Relaxed structures from a DFT study of an O vacancy near the interface of Al2O3 on GaN(0001)

They can include metastable forms and reference structures, such as a clean host or a free molecule. Learned potentials proposed many of the starting structures, and made any amorphous part.

A reaction's end (Al52Ga75H5N75O78, charge +1), relaxed in r2SCAN:
285
Lattice="11.4785 0 0 -0.4415 11.47 0 -0.3313 -0.3754 23.6772" pbc="T T T"
N 7.861 5.501 0.033
N 0.795 10.094 0.037
N 8.739 2.462 0.107
N 2.523 4.014 0.098
N 10.955 4.791 0.125
N 6.96 8.551 0.144
N 6.54 0.173 0.229
N 0.339 1.69 0.192
N 4.746 6.27 0.181
N 1.683 7.065 0.249
N 3.902 9.367 0.188
N 10.047 7.833 0.274
N 9.158 10.886 0.284
Ga 5.164 1.488 0.677
Ga 2.159 2.197 0.714
Ga 7.355 3.741 0.677
Ga 2.546 10.633 0.748
Ga 8.302 0.733 0.847
Ga 10.475 3.01 0.767
Ga 4.315 4.47 0.764
Ga 1.222 5.25 0.814
Ga 9.574 6.007 0.802
Ga 6.557 6.75 0.777
Ga 3.478 7.577 0.827
Ga 0.341 8.359 0.83
Ga 5.67 9.827 0.825
Ga 10.968 11.34 0.802
Ga 8.684 9.079 0.881
N 5.19 1.434 2.666
N 2.118 2.196 2.679
N 10.508 2.966 2.717
N 7.4 3.722 2.675
N 4.312 4.483 2.721
N 6.534 6.778 2.734
N 2.545 10.615 2.709
N 10.96 11.367 2.741
N 8.292 0.683 2.773
N 1.232 5.258 2.75
N 9.616 6.008 2.751
N 3.44 7.555 2.76
N 0.358 8.323 2.765
N 8.726 9.08 2.803
N 5.652 9.845 2.76
Ga 3.437 0.926 3.345
Ga 5.645 3.206 3.334
Ga 6.513 0.173 3.364
Ga 0.358 1.69 3.358
Ga 8.733 2.476 3.364
Ga 2.553 3.969 3.366
Ga 10.946 4.741 3.387
Ga 7.845 5.49 3.362
Ga 4.767 6.265 3.364
Ga 1.676 7.037 3.398
Ga 10.064 7.795 3.389
Ga 6.96 8.559 3.406
Ga 3.873 9.349 3.373
Ga 0.802 10.102 3.404
Ga 9.184 10.874 3.392
N 6.525 0.155 5.315
N 3.429 0.911 5.306
N 0.356 1.675 5.316
N 8.751 2.449 5.32
N 5.65 3.201 5.295
N 2.548 3.965 5.326
N 10.955 4.729 5.341
N 7.856 5.496 5.316
N 4.767 6.269 5.319
N 1.672 7.022 5.344
N 10.072 7.788 5.341
N 3.873 9.333 5.322
N 0.795 10.084 5.349
N 9.194 10.859 5.339
N 6.971 8.566 5.35
Ga 8.297 0.66 5.948
Ga 5.194 1.42 5.939
Ga 7.416 3.711 5.941
Ga 4.324 4.476 5.93
Ga 2.112 2.18 5.97
Ga 10.518 2.943 5.975
Ga 1.236 5.243 5.993
Ga 9.622 6.001 5.957
Ga 6.537 6.773 5.955
Ga 3.439 7.546 5.955
Ga 0.356 8.297 5.99
Ga 8.751 9.071 5.964
Ga 5.635 9.843 5.962
Ga 2.557 10.601 5.982
Ga -0.52 11.367 5.981
N -0.064 -0.119 7.938
N 8.303 0.639 7.9
N 5.186 1.407 7.886
N 2.109 2.17 7.935
N 10.532 2.927 7.94
N 7.427 3.697 7.894
N 4.327 4.474 7.881
N 9.625 5.987 7.909
N 6.553 6.781 7.911
N 3.437 7.538 7.901
N 0.363 8.278 7.947
N 8.77 9.063 7.919
N 5.627 9.839 7.915
N 2.552 10.583 7.937
N 1.236 5.236 7.97
Ga 6.528 0.159 8.534
Ga 8.754 2.414 8.532
Ga 5.651 3.185 8.484
Ga 2.58 3.947 8.542
Ga 7.864 5.478 8.527
Ga 4.766 6.271 8.493
Ga 6.984 8.595 8.504
Ga 3.433 0.894 8.568
Ga 0.361 1.643 8.618
Ga 10.927 4.721 8.577
Ga 1.706 7.03 8.606
Ga 10.073 7.758 8.561
Ga 3.867 9.301 8.587
Ga 0.796 10.057 8.594
Ga 9.205 10.855 8.554
N 5.656 3.169 10.419
N 4.804 6.269 10.422
N 6.518 0.186 10.478
N 3.411 0.886 10.526
N 8.763 2.407 10.474
N 2.616 3.94 10.52
N 7.847 5.468 10.499
N 10.063 7.724 10.516
N 6.99 8.643 10.464
N 3.852 9.284 10.542
N 9.226 10.858 10.498
N 0.361 1.613 10.625
N 10.904 4.716 10.561
N 1.728 7.007 10.59
N 0.795 10.002 10.558
Ga 6.567 6.832 10.927
Ga 7.408 3.657 11.046
Ga 4.411 4.485 11.008
Ga 1.255 5.201 11.024
Ga 5.177 1.431 11.112
Ga 10.49 2.902 11.133
Ga 8.786 9.09 11.056
Ga 5.609 9.893 11.078
Ga 8.297 0.626 11.176
Ga 2.135 2.174 11.199
Ga 9.556 5.989 11.243
Ga 0.342 8.22 11.19
Ga 2.537 10.564 11.183
Ga -0.512 11.254 11.263
Ga 3.521 7.496 11.379
H 8.341 0.538 12.709
O 5.035 4.659 12.839
O 6.497 7.209 12.818
O 7.349 3.234 12.859
O 1.076 5.059 12.871
O 8.977 8.956 12.9
O 5.26 10.155 12.902
O 4.895 1.656 12.967
O 1.863 2.477 13.049
O 2.481 10.89 13.042
O 10.419 2.999 13.089
O 9.023 6.13 13.113
O 0.119 7.909 13.1
O -0.323 10.727 13.079
Al 4.968 6.34 13.307
Al 8.105 7.639 13.649
Al 5.647 3.15 13.744
Al 0.524 3.593 13.777
Al 4.506 -0.144 13.891
Al 8.761 2.888 13.886
Al 0.656 6.434 13.873
Al 10.496 9.22 14.018
Al 5.284 8.822 14.052
Al 1.09 11.117 14.239
H 2.794 7.295 14.419
Al 2.795 2.423 14.574
O 8.7 1.34 14.775
O 2.173 6.653 14.803
O 6.953 8.727 14.815
O 4.158 3.507 14.928
O -0.325 5.284 14.86
Al 9.305 5.759 14.904
O 5 7.13 14.879
O 4.079 9.647 15.023
O 5.631 0.488 15.104
O 3.157 0.758 15.133
O 9.593 7.643 15.081
O 0.465 0.799 15.175
O 6.679 2.967 15.24
O 8.949 4.049 15.161
O 0.685 9.641 15.206
O 9.439 10.261 15.196
Al 10.185 0.506 15.364
O 1.341 3.178 15.376
O 7.413 5.982 15.532
Al 7.099 1.203 15.667
Al 7.978 9.689 15.964
Al 6.466 7.385 16.108
Al 7.444 4.245 16.272
Al 4.579 0.895 16.543
Al 4.326 4.004 16.643
Al 2.291 6.562 16.608
O 7.3 11.127 16.628
Al 0.613 1.984 16.654
Al -0.258 5.064 16.66
Al 3.973 9.257 16.713
O 10.343 1.397 16.866
O 9.616 5.844 16.916
O 2.502 8.282 16.909
Al 0.919 9.228 16.895
Al 9.591 7.629 17.044
O 7.917 8.271 17.04
O 0.646 6.452 17.063
O 6.195 1.498 17.277
O 3.817 2.41 17.251
O 5.902 4.572 17.317
O 3.215 5.259 17.305
O 5.255 8.087 17.292
O 10.715 8.963 17.418
O -0.094 3.533 17.491
O 3.974 10.835 17.519
O 8.491 3.821 17.752
Al 9.598 2.488 18.024
Al 7.174 0.411 18.149
O 1.525 1.428 18.114
O 1.528 9.933 18.474
Al 9.022 5.371 18.694
O 8.517 1.247 18.798
Al 3.287 2.36 18.942
O 9.67 7.235 18.96
Al 5.047 7.709 19.037
Al 10.262 9.354 19.124
Al 1.527 0.034 19.24
Al 5.869 4.656 19.159
O 2.121 3.727 19.288
O 8.665 10.147 19.332
O 5.911 10.831 19.293
O -0.635 11.059 19.332
Al 0.308 3.511 19.395
O 10.697 4.989 19.387
Al 2.928 5.345 19.4
O 4.631 6.034 19.363
O 3.737 8.862 19.396
Al 4.096 10.71 19.405
O 10.592 2.223 19.521
O 1.704 6.676 19.462
O 3.384 0.657 19.627
Al 1.935 8.488 19.63
Al 9.87 0.547 19.706
O 4.785 3.305 19.653
O 7.505 5.215 19.687
Al -0.195 6.686 19.764
O 6.482 8.11 19.903
Al 7.11 9.698 19.872
O 0.107 8.511 20.029
O 1.57 -0.243 21.155
O 6.724 2.118 21.33
O 0.547 3.68 21.298
O 3.047 5.15 21.303
O 3.967 10.645 21.334
O 9.315 0.64 21.425
O 5.79 4.796 21.532
O 10.775 6.328 21.515
O 2.028 8.688 21.451
O 3.398 2.324 21.566
Al 5.23 2.967 21.556
O 8.963 3.875 21.568
Al 7.59 5.137 21.649
O 7.25 9.749 21.635
Al 3.158 0.493 21.695
O 8.016 6.927 21.704
O 4.816 7.655 21.727
O 10.033 9.274 21.715
Al 0.474 9.621 21.776
Al 8.338 2.15 21.898
Al 2.232 3.67 21.901
Al 10.604 4.541 21.93
Al 6.624 8.068 21.886
Al 4.471 5.912 22.007
Al 3.652 9.019 22.015
Al 9.628 7.531 22.125
Al 8.766 10.483 22.147
H -0.009 1.288 22.848
H 6.241 -0.23 22.885
H 1.349 6.711 22.906
N 3.093 0.521 23.658
N 5.261 2.872 23.652

A reaction's end (Al52Ga75H5N75O78, charge +1), relaxed in r2SCAN:
285
Lattice="11.4785 0 0 -0.4415 11.47 0 -0.3313 -0.3754 23.6772" pbc="T T T"
N 7.859 5.499 0.035
N 0.794 10.088 0.037
N 8.738 2.458 0.112
N 2.524 4.009 0.087
N 10.952 4.787 0.131
N 6.958 8.552 0.148
N 6.538 0.171 0.233
N 0.336 1.687 0.194
N 4.745 6.266 0.175
N 3.9 9.363 0.192
N 1.681 7.062 0.254
N 10.041 7.832 0.29
N 9.154 10.887 0.289
Ga 5.16 1.484 0.677
Ga 2.158 2.195 0.708
Ga 7.353 3.739 0.678
Ga 2.544 10.629 0.75
Ga 10.473 3.006 0.774
Ga 4.313 4.468 0.759
Ga 1.223 5.244 0.812
Ga 9.571 6.004 0.809
Ga 6.554 6.75 0.778
Ga 3.477 7.572 0.828
Ga 0.339 8.357 0.836
Ga 5.667 9.826 0.83
Ga 10.966 11.336 0.804
Ga 8.298 0.731 0.855
Ga 8.679 9.081 0.89
N 5.185 1.436 2.667
N 2.113 2.197 2.676
N 10.502 2.966 2.723
N 7.395 3.725 2.677
N 4.307 4.485 2.718
N 1.227 5.258 2.749
N 6.53 6.782 2.737
N 2.54 10.617 2.711
N 10.955 11.368 2.744
N 8.286 0.686 2.781
N 9.61 6.01 2.758
N 3.436 7.557 2.762
N 0.353 8.325 2.77
N 8.72 9.084 2.811
N 5.648 9.848 2.766
Ga 3.432 0.929 3.349
Ga 5.639 3.208 3.336
Ga 6.506 0.177 3.373
Ga 0.354 1.692 3.361
Ga 8.726 2.479 3.37
Ga 2.549 3.97 3.366
Ga 10.942 4.742 3.389
Ga 7.838 5.493 3.367
Ga 4.763 6.267 3.365
Ga 1.671 7.038 3.398
Ga 10.058 7.798 3.393
Ga 6.954 8.562 3.414
Ga 3.868 9.351 3.376
Ga 0.797 10.106 3.407
Ga 9.179 10.877 3.399
N 6.515 0.163 5.325
N 3.424 0.918 5.311
N 0.349 1.681 5.319
N 8.74 2.457 5.327
N 5.642 3.21 5.298
N 2.542 3.97 5.325
N 10.945 4.735 5.343
N 7.846 5.503 5.322
N 4.76 6.276 5.32
N 1.664 7.028 5.344
N 10.063 7.796 5.344
N 3.866 9.341 5.327
N 9.186 10.867 5.348
N 6.963 8.574 5.36
N 0.789 10.092 5.352
Ga 4.316 4.485 5.932
Ga 8.288 0.667 5.957
Ga 5.185 1.433 5.95
Ga 2.106 2.187 5.974
Ga 10.509 2.949 5.977
Ga 7.404 3.719 5.95
Ga 1.228 5.247 5.992
Ga 9.614 6.009 5.959
Ga 6.528 6.782 5.962
Ga 3.43 7.553 5.953
Ga 0.348 8.305 5.99
Ga 8.745 9.079 5.975
Ga 5.626 9.852 5.972
Ga 2.55 10.609 5.988
Ga -0.526 11.373 5.988
N -0.071 -0.11 7.946
N 8.292 0.65 7.911
N 5.176 1.431 7.9
N 2.101 2.18 7.938
N 10.518 2.933 7.941
N 7.411 3.711 7.905
N 4.316 4.492 7.881
N 9.615 6 7.911
N 6.541 6.796 7.92
N 3.424 7.55 7.897
N 0.351 8.291 7.944
N 8.763 9.075 7.933
N 5.618 9.852 7.93
N 2.544 10.595 7.945
N 1.224 5.241 7.966
Ga 6.512 0.179 8.543
Ga 8.74 2.428 8.538
Ga 5.63 3.212 8.509
Ga 2.574 3.958 8.545
Ga 7.856 5.494 8.529
Ga 4.748 6.287 8.498
Ga 6.978 8.608 8.514
Ga 3.423 0.906 8.579
Ga 0.353 1.654 8.621
Ga 10.914 4.728 8.571
Ga 1.69 7.039 8.596
Ga 10.071 7.768 8.571
Ga 3.853 9.308 8.593
Ga 0.789 10.064 8.605
Ga 9.198 10.87 8.565
N 4.779 6.307 10.425
N 6.495 0.215 10.489
N 3.402 0.899 10.538
N 8.741 2.426 10.482
N 5.626 3.223 10.452
N 2.609 3.955 10.516
N 7.837 5.494 10.503
N 10.066 7.734 10.53
N 6.99 8.653 10.486
N 3.84 9.287 10.549
N 9.22 10.88 10.514
N 0.351 1.626 10.624
N 10.882 4.72 10.55
N 1.704 7.01 10.565
N 0.79 10.004 10.571
Ga 6.535 6.839 10.909
Ga 7.394 3.685 11.043
Ga 1.231 5.205 10.996
Ga 5.157 1.474 11.14
Ga 10.477 2.911 11.135
Ga 4.383 4.546 11.068
Ga 8.796 9.105 11.062
Ga 5.6 9.909 11.058
Ga 8.28 0.644 11.177
Ga 2.127 2.192 11.201
Ga 9.554 5.997 11.249
Ga 0.347 8.216 11.22
Ga 2.533 10.574 11.192
Ga -0.506 11.269 11.275
Ga 3.485 7.499 11.383
H 8.3 0.597 12.713
O 1.092 5.03 12.835
O 6.663 7.236 12.825
O 7.303 3.363 12.877
O 4.81 4.81 12.944
O 9.088 9.002 12.902
O 5.308 10.092 12.89
O 4.872 1.749 12.979
O 1.851 2.457 13.052
O 10.396 3.001 13.084
O 9.069 6.134 13.129
O 0.203 7.878 13.149
O -0.26 10.755 13.089
O 2.523 10.864 13.056
H 6.409 6.412 13.28
Al 3.937 6.243 13.694
Al 8.291 7.698 13.706
Al 5.596 3.246 13.758
Al 0.509 3.594 13.781
Al 8.727 2.904 13.878
Al 0.813 6.398 13.906
Al 4.101 11.214 13.915
Al 5.338 8.708 13.994
Al 10.606 9.257 14.04
Al 1.139 11.142 14.273
Al 2.802 2.402 14.563
O 2.433 6.319 14.695
O 8.685 1.344 14.76
O -0.284 5.243 14.827
O 5.055 7.07 14.814
O 7.003 8.699 14.807
Al 9.36 5.726 14.911
O 4.134 3.518 14.977
O 4.178 9.607 14.992
O 5.617 0.496 15.091
O 3.139 0.73 15.146
O 9.616 7.634 15.09
O 0.47 0.792 15.198
O 6.666 2.982 15.233
O 8.958 4.033 15.171
O 0.701 9.633 15.205
O 9.465 10.268 15.207
Al 10.185 0.525 15.361
O 1.351 3.163 15.37
Al 7.087 1.21 15.648
O 7.453 5.965 15.565
Al 7.999 9.69 15.966
Al 6.5 7.367 16.094
Al 7.45 4.24 16.279
Al 4.574 0.879 16.544
Al 2.405 6.532 16.468
Al -0.165 5.089 16.637
O 7.297 11.124 16.61
Al 0.625 1.996 16.659
Al 4.333 3.971 16.696
Al 4.021 9.236 16.677
O 10.337 1.456 16.842
O 2.568 8.254 16.815
O 9.696 5.835 16.914
O 0.726 6.543 16.862
Al 0.947 9.115 16.872
Al 9.602 7.616 17.044
O 7.937 8.27 17.043
O 6.197 1.492 17.264
O 3.819 2.379 17.279
O 5.91 4.554 17.339
O 3.22 5.242 17.338
O 5.282 8.052 17.273
O 10.732 8.935 17.415
O -0.019 3.574 17.503
O 3.992 10.807 17.5
O 8.501 3.834 17.757
Al 9.579 2.486 18.031
Al 7.174 0.398 18.133
O 1.524 1.411 18.118
O 1.535 9.872 18.451
Al 9.045 5.366 18.695
O 8.518 1.23 18.789
Al 3.299 2.339 18.975
O 9.677 7.221 18.962
Al 5.061 7.691 19.023
Al 10.276 9.352 19.109
Al 1.541 -0.004 19.209
Al 5.881 4.65 19.184
O 2.136 3.71 19.312
O 8.677 10.137 19.332
O 5.918 10.816 19.28
O -0.627 11.054 19.308
Al 0.318 3.507 19.392
O 10.706 4.987 19.409
Al 2.92 5.346 19.369
O 4.635 6.025 19.372
O 1.665 6.661 19.431
O 3.741 8.834 19.38
Al 4.105 10.678 19.394
O 10.588 2.225 19.507
O 3.392 0.62 19.613
Al 1.935 8.465 19.633
Al 9.879 0.54 19.701
O 4.805 3.284 19.661
O 7.523 5.212 19.694
Al -0.21 6.684 19.805
O 6.485 8.102 19.9
Al 7.12 9.688 19.868
O 0.1 8.512 20.052
O 1.577 -0.275 21.137
O 6.729 2.1 21.336
O 0.543 3.667 21.301
O 3.042 5.154 21.293
O 3.971 10.623 21.328
O 9.325 0.636 21.422
O 3.394 2.305 21.545
O 5.795 4.788 21.523
O 10.768 6.326 21.541
O 2.034 8.658 21.452
Al 5.237 2.952 21.557
O 8.963 3.866 21.575
O 7.25 9.748 21.631
Al 3.158 0.47 21.685
Al 7.595 5.135 21.652
O 8.013 6.926 21.712
O 4.822 7.649 21.73
O 10.027 9.269 21.733
Al 0.474 9.601 21.773
Al 8.342 2.142 21.904
Al 2.235 3.665 21.883
Al 10.604 4.53 21.936
Al 6.623 8.068 21.889
Al 4.47 5.905 21.997
Al 3.654 9.005 22.021
Al 9.62 7.532 22.145
Al 8.765 10.481 22.151
H -0.017 1.287 22.85
H 6.242 -0.233 22.889
H 1.349 6.711 22.91
N 5.258 2.867 23.648
N 3.091 0.514 23.651

A reaction's end (Al52Ga75H5N75O78, charge +1), relaxed in r2SCAN:
285
Lattice="11.4785 0 0 -0.4415 11.47 0 -0.3313 -0.3754 23.6772" pbc="T T T"
N 7.859 5.497 0.033
N 0.797 10.085 0.031
N 8.739 2.457 0.109
N 2.526 4.008 0.087
N 10.953 4.786 0.128
N 6.959 8.552 0.146
N 6.539 0.171 0.231
N 0.338 1.687 0.192
N 4.747 6.265 0.168
N 3.903 9.361 0.195
N 1.682 7.06 0.252
N 10.043 7.831 0.29
N 9.156 10.885 0.288
Ga 5.161 1.484 0.677
Ga 2.159 2.193 0.709
Ga 7.354 3.737 0.676
Ga 2.543 10.627 0.75
Ga 10.474 3.006 0.773
Ga 4.314 4.468 0.759
Ga 1.223 5.243 0.812
Ga 9.572 6.003 0.808
Ga 6.555 6.749 0.775
Ga 3.478 7.569 0.827
Ga 0.341 8.356 0.836
Ga 5.67 9.827 0.832
Ga 10.969 11.335 0.801
Ga 8.3 0.731 0.853
Ga 8.681 9.08 0.889
N 5.184 1.44 2.666
N 2.114 2.2 2.676
N 10.502 2.97 2.721
N 7.394 3.728 2.674
N 4.307 4.488 2.716
N 1.227 5.26 2.749
N 6.529 6.785 2.732
N 2.54 10.62 2.709
N 10.956 11.371 2.741
N 8.287 0.69 2.779
N 9.61 6.012 2.755
N 3.436 7.559 2.759
N 0.354 8.328 2.769
N 8.721 9.087 2.809
N 5.648 9.852 2.764
Ga 3.432 0.932 3.348
Ga 5.639 3.213 3.337
Ga 6.506 0.182 3.37
Ga 0.353 1.695 3.359
Ga 8.725 2.484 3.37
Ga 2.549 3.974 3.366
Ga 10.941 4.746 3.391
Ga 7.838 5.496 3.364
Ga 4.762 6.27 3.363
Ga 1.671 7.041 3.399
Ga 10.058 7.8 3.392
Ga 6.954 8.565 3.41
Ga 3.867 9.354 3.374
Ga 0.797 10.108 3.408
Ga 9.18 10.881 3.396
N 6.514 0.173 5.321
N 3.422 0.925 5.31
N 0.347 1.688 5.317
N 8.738 2.467 5.326
N 5.64 3.219 5.299
N 2.541 3.978 5.326
N 10.942 4.743 5.344
N 7.845 5.511 5.317
N 4.758 6.283 5.315
N 1.663 7.035 5.344
N 10.062 7.801 5.342
N 3.863 9.347 5.323
N 9.186 10.876 5.343
N 6.963 8.581 5.353
N 0.787 10.098 5.352
Ga 5.184 1.442 5.948
Ga 4.314 4.497 5.936
Ga 11.392 -0.09 5.987
Ga 8.289 0.675 5.953
Ga 2.103 2.194 5.972
Ga 10.507 2.956 5.977
Ga 7.404 3.731 5.954
Ga 1.225 5.255 5.993
Ga 9.608 6.017 5.964
Ga 6.525 6.788 5.957
Ga 3.431 7.559 5.956
Ga 0.346 8.311 5.991
Ga 8.745 9.086 5.969
Ga 5.625 9.858 5.963
Ga 2.549 10.615 5.987
N -0.072 -0.1 7.945
N 8.293 0.663 7.906
N 5.173 1.442 7.9
N 2.096 2.19 7.936
N 10.515 2.944 7.942
N 7.408 3.732 7.909
N 4.313 4.509 7.886
N 9.602 6.012 7.917
N 6.535 6.808 7.904
N 3.424 7.559 7.9
N 0.35 8.3 7.945
N 8.765 9.087 7.921
N 5.614 9.863 7.913
N 2.542 10.605 7.946
N 1.217 5.253 7.966
Ga 6.514 0.182 8.527
Ga 8.733 2.443 8.536
Ga 5.629 3.228 8.502
Ga 2.568 3.97 8.541
Ga 4.758 6.306 8.516
Ga 6.976 8.615 8.503
Ga 3.418 0.918 8.573
Ga 0.349 1.665 8.62
Ga 10.904 4.742 8.57
Ga 7.837 5.523 8.552
Ga 1.691 7.05 8.598
Ga 10.065 7.78 8.572
Ga 3.857 9.318 8.589
Ga 0.786 10.073 8.603
Ga 9.195 10.878 8.562
N 5.623 3.238 10.448
N 4.784 6.325 10.441
N 6.989 8.68 10.44
N 6.498 0.223 10.473
N 3.399 0.916 10.541
N 8.731 2.446 10.48
N 2.598 3.965 10.509
N 7.806 5.53 10.524
N 10.061 7.75 10.531
N 3.845 9.302 10.547
N 9.22 10.894 10.513
N 0.348 1.638 10.628
N 10.87 4.736 10.55
N 1.704 7.022 10.57
N 0.789 10.015 10.572
Ga 7.388 3.716 11.047
Ga 1.222 5.217 10.989
Ga 6.517 6.887 11.044
Ga 5.17 1.484 11.083
Ga 10.468 2.925 11.127
Ga 4.372 4.561 11.053
Ga 8.777 9.118 11.062
Ga 5.612 9.916 11.056
Ga 8.279 0.659 11.167
Ga 2.118 2.21 11.204
Ga 9.534 6.015 11.247
Ga 0.341 8.224 11.218
Ga 2.534 10.581 11.178
Ga -0.511 11.277 11.276
Ga 3.491 7.511 11.387
H 8.281 0.598 12.703
O 1.085 5.032 12.826
O 6.597 7.511 12.811
O 7.292 3.346 12.873
O 4.763 4.741 12.926
O 9.088 9.01 12.903
O 5.276 10.127 12.903
O 4.944 1.677 12.973
O 1.85 2.471 13.068
O 10.383 2.997 13.076
O 9.012 6.148 13.112
O -0.254 10.756 13.094
O 2.546 10.885 13.056
O 0.213 7.886 13.158
Al 8.192 7.706 13.642
Al 4.603 -0.042 13.748
Al 5.606 3.25 13.748
Al 4.016 6.211 13.703
Al 0.479 3.614 13.773
Al 5.477 8.59 13.819
Al 8.717 2.894 13.874
Al 0.82 6.396 13.904
Al 10.58 9.24 14.025
Al 1.141 11.17 14.262
Al 2.759 2.451 14.606
H 3.214 9.088 14.63
O 2.459 6.319 14.671
O 8.686 1.329 14.752
O -0.312 5.245 14.794
Al 9.316 5.745 14.889
O 5.052 7.064 14.861
O 6.973 8.743 14.872
O 4.139 3.512 14.983
O 4.047 9.466 14.96
O 5.631 0.36 15.113
O 3.16 0.781 15.125
O 9.597 7.635 15.08
O 0.475 0.806 15.2
O 6.658 2.943 15.229
O 8.947 4.034 15.159
O 0.78 9.651 15.204
O 9.491 10.26 15.22
Al 10.186 0.519 15.361
O 1.308 3.199 15.387
Al 7.087 1.167 15.642
O 7.46 5.953 15.615
Al 8.022 9.683 15.991
Al 6.498 7.364 16.083
Al 7.45 4.222 16.28
Al 4.561 0.855 16.525
Al 2.415 6.49 16.451
Al -0.179 5.056 16.601
O 7.338 11.132 16.629
Al 0.606 1.989 16.674
Al 4.351 3.949 16.706
O 0.743 6.483 16.837
O 2.564 8.221 16.81
Al 4.031 9.179 16.762
O 10.329 1.435 16.85
O 9.707 5.828 16.924
Al 0.962 9.129 16.875
Al 9.612 7.606 17.022
O 7.958 8.27 17.068
O 6.182 1.461 17.248
O 3.815 2.36 17.277
O 3.239 5.222 17.34
O 5.307 8.041 17.301
O 5.919 4.517 17.352
O 10.757 8.915 17.405
O -0.052 3.558 17.513
O 3.991 10.78 17.479
O 8.505 3.824 17.756
Al 9.588 2.483 18.04
Al 7.181 0.404 18.138
O 1.522 1.396 18.112
O 1.554 9.865 18.45
Al 9.05 5.364 18.686
O 8.516 1.237 18.808
Al 3.301 2.329 18.975
O 9.695 7.232 18.969
Al 5.079 7.671 19.049
Al 10.271 9.32 19.104
Al 1.539 -0.014 19.208
Al 5.89 4.633 19.191
O 2.132 3.699 19.304
O 3.75 8.824 19.348
O 8.681 10.134 19.329
O 5.918 10.808 19.271
O -0.624 11.029 19.298
Al 0.313 3.503 19.401
O 10.699 4.979 19.428
Al 2.924 5.332 19.363
O 4.641 6.009 19.377
O 1.67 6.652 19.424
Al 4.109 10.672 19.396
O 10.602 2.206 19.514
O 3.398 0.609 19.602
Al 1.941 8.453 19.633
Al 9.884 0.523 19.698
O 4.805 3.271 19.662
O 7.53 5.21 19.692
Al -0.204 6.677 19.808
O 6.501 8.097 19.912
Al 7.125 9.686 19.866
O 0.113 8.509 20.056
O 1.582 -0.281 21.131
O 6.731 2.091 21.336
O 0.546 3.664 21.304
O 3.045 5.143 21.287
O 3.973 10.612 21.322
O 9.332 0.629 21.422
O 2.047 8.652 21.447
O 3.391 2.296 21.541
O 5.799 4.78 21.517
O 10.778 6.326 21.547
Al 5.239 2.944 21.56
O 8.965 3.861 21.574
O 7.252 9.751 21.631
Al 3.158 0.463 21.686
Al 7.6 5.132 21.651
O 8.019 6.922 21.714
O 4.823 7.645 21.719
O 10.029 9.264 21.729
Al 0.477 9.592 21.765
Al 8.346 2.135 21.9
Al 2.237 3.658 21.886
Al 10.605 4.529 21.932
Al 6.63 8.068 21.891
Al 4.473 5.898 21.991
Al 3.659 9 22.03
Al 9.624 7.529 22.146
Al 8.769 10.477 22.151
H -0.016 1.288 22.848
H 6.245 -0.233 22.887
H 1.348 6.707 22.909
N 3.093 0.511 23.65
N 5.258 2.866 23.644
